Relaxed structures from a DFT study of the reaction H2Se(g) → SeH* + H* (dissociative adsorption) at two neighbouring rebonded atoms at a step's foot (bare Si and bare Si) on otherwise H-covered Si(001)-2×1 with rebonded SB steps

They can include metastable forms and reference structures, such as a clean host or a free molecule. Learned potentials proposed many of the starting structures, and made any amorphous part.

A slab (H92SeSi204), relaxed in r2SCAN+rVV10 with the first 128 atoms held:
297
Lattice="15.3748 0 0 0 30.7495 0 0 0 25" pbc="T T F"
H 1.922 0.789 6
H 5.766 0.789 6
H 9.609 0.789 6
H 13.453 0.789 6
H 1.922 3.055 6
H 5.766 3.055 6
H 9.609 3.055 6
H 13.453 3.055 6
H 1.922 4.633 6
H 5.766 4.633 6
H 9.609 4.633 6
H 13.453 4.633 6
H 1.922 6.899 6
H 5.766 6.899 6
H 9.609 6.899 6
H 13.453 6.899 6
H 1.922 8.476 6
H 5.766 8.476 6
H 9.609 8.476 6
H 13.453 8.476 6
H 1.922 10.742 6
H 5.766 10.742 6
H 9.609 10.742 6
H 13.453 10.742 6
H 1.922 12.32 6
H 5.766 12.32 6
H 9.609 12.32 6
H 13.453 12.32 6
H 1.922 14.586 6
H 5.766 14.586 6
H 9.609 14.586 6
H 13.453 14.586 6
H 1.922 16.164 6
H 5.766 16.164 6
H 9.609 16.164 6
H 13.453 16.164 6
H 1.922 18.43 6
H 5.766 18.43 6
H 9.609 18.43 6
H 13.453 18.43 6
H 1.922 20.007 6
H 5.766 20.007 6
H 9.609 20.007 6
H 13.453 20.007 6
H 1.922 22.273 6
H 5.766 22.273 6
H 9.609 22.273 6
H 13.453 22.273 6
H 1.922 23.851 6
H 5.766 23.851 6
H 9.609 23.851 6
H 13.453 23.851 6
H 1.922 26.117 6
H 5.766 26.117 6
H 9.609 26.117 6
H 13.453 26.117 6
H 1.922 27.695 6
H 5.766 27.695 6
H 9.609 27.695 6
H 13.453 27.695 6
H 1.922 29.961 6
H 5.766 29.961 6
H 9.609 29.961 6
H 13.453 29.961 6
Si 1.922 1.922 6.968
Si 5.766 1.922 6.968
Si 9.609 1.922 6.968
Si 13.453 1.922 6.968
Si 1.922 5.766 6.968
Si 5.766 5.766 6.968
Si 9.609 5.766 6.968
Si 13.453 5.766 6.968
Si 1.922 9.609 6.968
Si 5.766 9.609 6.968
Si 9.609 9.609 6.968
Si 13.453 9.609 6.968
Si 1.922 13.453 6.968
Si 5.766 13.453 6.968
Si 9.609 13.453 6.968
Si 13.453 13.453 6.968
Si 1.922 17.297 6.968
Si 5.766 17.297 6.968
Si 9.609 17.297 6.968
Si 13.453 17.297 6.968
Si 1.922 21.14 6.968
Si 5.766 21.14 6.968
Si 9.609 21.14 6.968
Si 13.453 21.14 6.968
Si 1.922 24.984 6.968
Si 5.766 24.984 6.968
Si 9.609 24.984 6.968
Si 13.453 24.984 6.968
Si 1.922 28.828 6.968
Si 5.766 28.828 6.968
Si 9.609 28.828 6.968
Si 13.453 28.828 6.968
Si 0 1.922 8.327
Si 3.844 1.922 8.327
Si 7.687 1.922 8.327
Si 11.531 1.922 8.327
Si 0 5.766 8.327
Si 3.844 5.766 8.327
Si 7.687 5.766 8.327
Si 11.531 5.766 8.327
Si 0 9.609 8.327
Si 3.844 9.609 8.327
Si 7.687 9.609 8.327
Si 11.531 9.609 8.327
Si 0 13.453 8.327
Si 3.844 13.453 8.327
Si 7.687 13.453 8.327
Si 11.531 13.453 8.327
Si 0 17.297 8.327
Si 3.844 17.297 8.327
Si 7.687 17.297 8.327
Si 11.531 17.297 8.327
Si 0 21.14 8.327
Si 3.844 21.14 8.327
Si 7.687 21.14 8.327
Si 11.531 21.14 8.327
Si 0 24.984 8.327
Si 3.844 24.984 8.327
Si 7.687 24.984 8.327
Si 11.531 24.984 8.327
Si 0 28.828 8.327
Si 3.844 28.828 8.327
Si 7.687 28.828 8.327
Si 11.531 28.828 8.327
Si 0.001 3.844 9.63
Si 3.844 3.844 9.63
Si 7.688 3.844 9.63
Si 11.531 3.844 9.63
Si 3.863 11.526 9.616
Si 7.665 11.526 9.617
Si 11.549 11.526 9.617
Si 15.355 11.526 9.616
Si 3.863 26.911 9.616
Si 7.668 26.911 9.616
Si 11.551 26.911 9.616
Si 15.355 26.911 9.616
Si 3.868 15.381 9.668
Si 7.661 15.381 9.669
Si 11.557 15.381 9.668
Si 15.351 15.381 9.668
Si 3.876 19.219 9.711
Si 7.654 19.219 9.711
Si 11.564 19.219 9.711
Si 15.342 19.218 9.711
Si 3.868 23.057 9.669
Si 7.662 23.057 9.669
Si 11.556 23.057 9.669
Si 15.35 23.057 9.669
Si 0.001 7.717 9.793
Si 3.846 7.717 9.794
Si 7.684 7.716 9.793
Si 11.534 7.717 9.793
Si -0.001 30.719 9.794
Si 3.846 30.719 9.795
Si 7.685 30.719 9.794
Si 11.533 30.719 9.794
Si 1.923 3.843 10.944
Si 5.766 3.843 10.945
Si 9.61 3.844 10.946
Si 13.454 3.842 10.944
Si 1.922 11.496 10.868
Si 9.606 11.5 10.872
Si 1.922 26.94 10.869
Si 9.609 26.94 10.869
Si 5.767 11.577 10.962
Si 13.45 11.578 10.96
Si 1.922 15.38 10.954
Si 9.609 15.388 10.951
Si 1.922 19.218 11.006
Si 9.609 19.221 11.005
Si 1.922 23.056 10.953
Si 9.609 23.057 10.952
Si 5.765 26.857 10.958
Si 13.453 26.857 10.958
Si 5.764 15.429 11.073
Si 13.454 15.43 11.073
Si 5.765 23.009 11.073
Si 13.453 23.009 11.073
Si 1.923 7.757 11.235
Si 5.766 7.775 11.245
Si 9.609 7.75 11.229
Si 13.455 7.771 11.241
Si 5.765 19.219 11.174
Si 13.453 19.219 11.174
Si 1.922 30.679 11.234
Si 5.766 30.659 11.245
Si 9.609 30.679 11.233
Si 13.454 30.658 11.244
Si 1.922 13.392 12.161
Si 9.608 13.401 12.158
Si 1.922 25.043 12.161
Si 9.609 25.044 12.161
Si 5.76 13.471 12.338
Si 13.459 13.471 12.338
Si 1.922 17.269 12.304
Si 9.608 17.273 12.305
Si 1.922 21.168 12.304
Si 9.609 21.17 12.304
Si 5.765 24.967 12.338
Si 13.453 24.967 12.338
Si 1.923 2.009 12.428
Si 5.766 2.003 12.427
Si 9.608 2.008 12.428
Si 13.455 2.001 12.425
Si 1.923 5.677 12.429
Si 5.767 5.683 12.428
Si 9.609 5.676 12.433
Si 13.456 5.681 12.427
Si 1.923 9.848 12.524
Si 9.601 9.833 12.516
Si 1.922 28.588 12.525
Si 9.609 28.588 12.525
Si 5.768 9.87 12.562
Si 13.464 9.865 12.557
Si 5.764 17.273 12.556
Si 13.454 17.273 12.556
Si 5.765 21.165 12.556
Si 13.453 21.165 12.556
Si 5.765 28.558 12.559
Si 13.453 28.557 12.559
Si -0.001 2.637 13.642
Si 3.846 2.638 13.642
Si 7.686 2.638 13.643
Si 11.533 2.631 13.639
Si 0 5.048 13.644
Si 3.846 5.049 13.643
Si 7.686 5.05 13.647
Si 11.535 5.041 13.639
Si 0.065 13.132 13.57
Si 3.78 13.131 13.57
Si 7.749 13.148 13.562
Si 11.469 13.159 13.56
Si 0.062 25.303 13.567
Si 3.781 25.303 13.567
Si 7.75 25.304 13.567
Si 11.469 25.304 13.567
Si 0.027 10.632 13.74
Si 3.821 10.631 13.738
Si 7.717 10.645 13.707
Si 11.504 10.652 13.67
Si 0.024 27.802 13.736
Si 3.82 27.802 13.736
Si 7.711 27.802 13.736
Si 11.507 27.803 13.736
Si 0.116 17.181 13.805
Si 3.728 17.18 13.805
Si 7.802 17.185 13.804
Si 11.415 17.187 13.803
Si 0.116 21.256 13.804
Si 3.728 21.256 13.804
Si 7.803 21.259 13.803
Si 11.415 21.259 13.803
Si 0.712 15.067 14.902
Si 3.132 15.067 14.902
Si 8.396 15.074 14.903
Si 10.816 15.079 14.905
Si 0.712 23.37 14.901
Si 3.132 23.37 14.901
Si 8.399 23.371 14.901
Si 10.819 23.372 14.901
H -0.001 2.109 15.039
H 3.845 2.111 15.039
H 7.687 2.11 15.04
H 11.533 2.109 15.038
H -0.001 5.575 15.041
H 3.845 5.575 15.04
H 7.688 5.576 15.044
H 11.541 5.554 15.043
Si 0.714 19.219 14.981
Si 3.129 19.219 14.981
Si 8.401 19.222 14.981
Si 10.816 19.223 14.981
H 0.04 10.14 15.148
H 3.801 10.142 15.147
H 0.04 28.293 15.146
H 3.804 28.293 15.146
H 7.727 28.294 15.146
H 11.492 28.294 15.146
H 11.209 9.867 15.301
H 10.834 7.755 15.525
H 0.227 15.067 16.315
H 3.617 15.068 16.315
H 7.91 15.072 16.315
H 11.307 15.073 16.316
H 0.227 23.369 16.314
H 3.617 23.369 16.314
H 7.914 23.37 16.314
H 11.304 23.37 16.314
H 0.221 19.219 16.391
H 3.623 19.219 16.391
H 7.908 19.222 16.391
H 11.31 19.222 16.391
Se 10.618 8.869 16.454

A slab (H92SeSi204), relaxed in r2SCAN+rVV10 with the first 128 atoms held:
297
Lattice="15.3748 0 0 0 30.7495 0 0 0 25" pbc="T T F"
H 1.922 0.789 6
H 5.766 0.789 6
H 9.609 0.789 6
H 13.453 0.789 6
H 1.922 3.055 6
H 5.766 3.055 6
H 9.609 3.055 6
H 13.453 3.055 6
H 1.922 4.633 6
H 5.766 4.633 6
H 9.609 4.633 6
H 13.453 4.633 6
H 1.922 6.899 6
H 5.766 6.899 6
H 9.609 6.899 6
H 13.453 6.899 6
H 1.922 8.476 6
H 5.766 8.476 6
H 9.609 8.476 6
H 13.453 8.476 6
H 1.922 10.742 6
H 5.766 10.742 6
H 9.609 10.742 6
H 13.453 10.742 6
H 1.922 12.32 6
H 5.766 12.32 6
H 9.609 12.32 6
H 13.453 12.32 6
H 1.922 14.586 6
H 5.766 14.586 6
H 9.609 14.586 6
H 13.453 14.586 6
H 1.922 16.164 6
H 5.766 16.164 6
H 9.609 16.164 6
H 13.453 16.164 6
H 1.922 18.43 6
H 5.766 18.43 6
H 9.609 18.43 6
H 13.453 18.43 6
H 1.922 20.007 6
H 5.766 20.007 6
H 9.609 20.007 6
H 13.453 20.007 6
H 1.922 22.273 6
H 5.766 22.273 6
H 9.609 22.273 6
H 13.453 22.273 6
H 1.922 23.851 6
H 5.766 23.851 6
H 9.609 23.851 6
H 13.453 23.851 6
H 1.922 26.117 6
H 5.766 26.117 6
H 9.609 26.117 6
H 13.453 26.117 6
H 1.922 27.695 6
H 5.766 27.695 6
H 9.609 27.695 6
H 13.453 27.695 6
H 1.922 29.961 6
H 5.766 29.961 6
H 9.609 29.961 6
H 13.453 29.961 6
Si 1.922 1.922 6.968
Si 5.766 1.922 6.968
Si 9.609 1.922 6.968
Si 13.453 1.922 6.968
Si 1.922 5.766 6.968
Si 5.766 5.766 6.968
Si 9.609 5.766 6.968
Si 13.453 5.766 6.968
Si 1.922 9.609 6.968
Si 5.766 9.609 6.968
Si 9.609 9.609 6.968
Si 13.453 9.609 6.968
Si 1.922 13.453 6.968
Si 5.766 13.453 6.968
Si 9.609 13.453 6.968
Si 13.453 13.453 6.968
Si 1.922 17.297 6.968
Si 5.766 17.297 6.968
Si 9.609 17.297 6.968
Si 13.453 17.297 6.968
Si 1.922 21.14 6.968
Si 5.766 21.14 6.968
Si 9.609 21.14 6.968
Si 13.453 21.14 6.968
Si 1.922 24.984 6.968
Si 5.766 24.984 6.968
Si 9.609 24.984 6.968
Si 13.453 24.984 6.968
Si 1.922 28.828 6.968
Si 5.766 28.828 6.968
Si 9.609 28.828 6.968
Si 13.453 28.828 6.968
Si 0 1.922 8.327
Si 3.844 1.922 8.327
Si 7.687 1.922 8.327
Si 11.531 1.922 8.327
Si 0 5.766 8.327
Si 3.844 5.766 8.327
Si 7.687 5.766 8.327
Si 11.531 5.766 8.327
Si 0 9.609 8.327
Si 3.844 9.609 8.327
Si 7.687 9.609 8.327
Si 11.531 9.609 8.327
Si 0 13.453 8.327
Si 3.844 13.453 8.327
Si 7.687 13.453 8.327
Si 11.531 13.453 8.327
Si 0 17.297 8.327
Si 3.844 17.297 8.327
Si 7.687 17.297 8.327
Si 11.531 17.297 8.327
Si 0 21.14 8.327
Si 3.844 21.14 8.327
Si 7.687 21.14 8.327
Si 11.531 21.14 8.327
Si 0 24.984 8.327
Si 3.844 24.984 8.327
Si 7.687 24.984 8.327
Si 11.531 24.984 8.327
Si 0 28.828 8.327
Si 3.844 28.828 8.327
Si 7.687 28.828 8.327
Si 11.531 28.828 8.327
Si 0 3.843 9.63
Si 3.844 3.844 9.63
Si 7.687 3.843 9.63
Si 11.531 3.843 9.63
Si 3.862 11.527 9.613
Si 7.671 11.524 9.621
Si 11.548 11.525 9.621
Si 15.356 11.527 9.614
Si 3.863 26.911 9.616
Si 7.668 26.911 9.616
Si 11.551 26.911 9.616
Si 15.355 26.911 9.616
Si 3.867 15.382 9.667
Si 7.662 15.381 9.669
Si 11.556 15.381 9.669
Si 15.351 15.382 9.667
Si 3.877 19.219 9.711
Si 7.655 19.219 9.711
Si 11.564 19.219 9.711
Si 15.341 19.218 9.711
Si 3.869 23.057 9.669
Si 7.662 23.057 9.669
Si 11.556 23.057 9.669
Si 15.35 23.057 9.669
Si 0 7.716 9.792
Si 3.844 7.717 9.792
Si 7.685 7.717 9.794
Si 11.533 7.717 9.794
Si 3.846 30.719 9.794
Si 7.685 30.719 9.795
Si 11.533 30.719 9.795
Si 15.373 30.719 9.794
Si 1.922 3.843 10.944
Si 5.765 3.842 10.944
Si 9.609 3.841 10.944
Si 13.453 3.842 10.944
Si 1.922 11.498 10.866
Si 9.609 11.495 10.89
Si 1.922 26.94 10.869
Si 9.609 26.94 10.869
Si 5.766 11.581 10.957
Si 13.452 11.58 10.958
Si 1.922 15.382 10.953
Si 9.608 15.388 10.954
Si 1.922 19.219 11.006
Si 9.609 19.219 11.006
Si 1.922 23.056 10.953
Si 9.609 23.057 10.952
Si 5.766 26.857 10.958
Si 13.453 26.857 10.958
Si 5.763 15.433 11.071
Si 13.455 15.434 11.069
Si 5.766 23.009 11.073
Si 13.453 23.009 11.073
Si 1.922 7.757 11.234
Si 5.764 7.772 11.24
Si 9.609 7.751 11.234
Si 13.456 7.771 11.239
Si 5.766 19.219 11.174
Si 13.453 19.219 11.175
Si 1.922 30.679 11.234
Si 5.765 30.658 11.245
Si 9.609 30.679 11.234
Si 13.453 30.658 11.245
Si 1.922 13.394 12.159
Si 9.608 13.403 12.166
Si 1.922 25.043 12.161
Si 9.609 25.043 12.161
Si 5.76 13.476 12.332
Si 13.46 13.477 12.332
Si 1.922 17.27 12.304
Si 9.608 17.273 12.309
Si 1.922 21.168 12.304
Si 9.609 21.169 12.303
Si 5.766 24.967 12.338
Si 13.453 24.967 12.338
Si 1.922 2.009 12.428
Si 5.765 2.002 12.426
Si 9.609 2.009 12.429
Si 13.453 2.002 12.427
Si 1.922 5.677 12.428
Si 5.765 5.682 12.426
Si 9.609 5.673 12.429
Si 13.454 5.681 12.425
Si 1.923 9.849 12.522
Si 9.607 9.825 12.547
Si 1.922 28.588 12.525
Si 9.609 28.588 12.525
Si 5.757 9.868 12.551
Si 13.463 9.865 12.552
Si 5.768 17.274 12.558
Si 13.45 17.274 12.558
Si 5.766 21.165 12.556
Si 13.452 21.165 12.556
Si 5.765 28.557 12.559
Si 13.453 28.557 12.559
Si -0.001 2.637 13.642
Si 3.845 2.638 13.642
Si 7.686 2.637 13.642
Si 11.533 2.638 13.642
Si -0.001 5.048 13.642
Si 3.845 5.048 13.642
Si 7.685 5.048 13.642
Si 11.533 5.05 13.642
Si 0.064 13.134 13.566
Si 3.781 13.133 13.566
Si 7.742 13.154 13.562
Si 11.477 13.157 13.557
Si 0.062 25.303 13.567
Si 3.781 25.303 13.567
Si 7.75 25.304 13.567
Si 11.469 25.304 13.567
Si 0.026 10.634 13.733
Si 3.819 10.634 13.734
Si 7.696 10.658 13.685
Si 11.522 10.66 13.68
Si 0.024 27.802 13.736
Si 3.82 27.802 13.736
Si 7.711 27.802 13.736
Si 11.507 27.802 13.736
Si 0.115 17.181 13.803
Si 3.729 17.181 13.803
Si 7.804 17.181 13.811
Si 11.414 17.181 13.81
Si 0.115 21.256 13.803
Si 3.728 21.256 13.803
Si 7.803 21.258 13.804
Si 11.415 21.258 13.804
Si 0.712 15.068 14.899
Si 3.133 15.067 14.899
Si 8.396 15.067 14.912
Si 10.817 15.067 14.911
Si 0.712 23.369 14.9
Si 3.132 23.369 14.9
Si 8.399 23.371 14.9
Si 10.819 23.371 14.9
H 0 2.111 15.039
H 3.844 2.111 15.039
H 7.686 2.111 15.039
H 11.532 2.112 15.04
H -0.001 5.575 15.039
H 3.845 5.575 15.039
H 7.687 5.575 15.04
H 11.532 5.58 15.038
Si 0.715 19.218 14.98
Si 3.129 19.218 14.98
Si 8.401 19.222 14.981
Si 10.816 19.222 14.981
H 0.041 10.142 15.143
H 3.805 10.142 15.143
H 0.04 28.293 15.146
H 3.804 28.293 15.146
H 7.727 28.294 15.146
H 11.491 28.294 15.146
H 10.292 10.974 15.827
H 0.227 15.066 16.313
H 3.617 15.066 16.313
H 7.898 15.068 16.32
H 11.316 15.067 16.319
H 0.227 23.369 16.314
H 3.616 23.369 16.314
H 7.914 23.371 16.313
H 11.304 23.371 16.314
H 0.221 19.218 16.39
H 3.622 19.219 16.39
H 7.908 19.225 16.391
H 11.309 19.224 16.391
Se 9.458 11.779 16.759
H 10.673 12.249 17.438
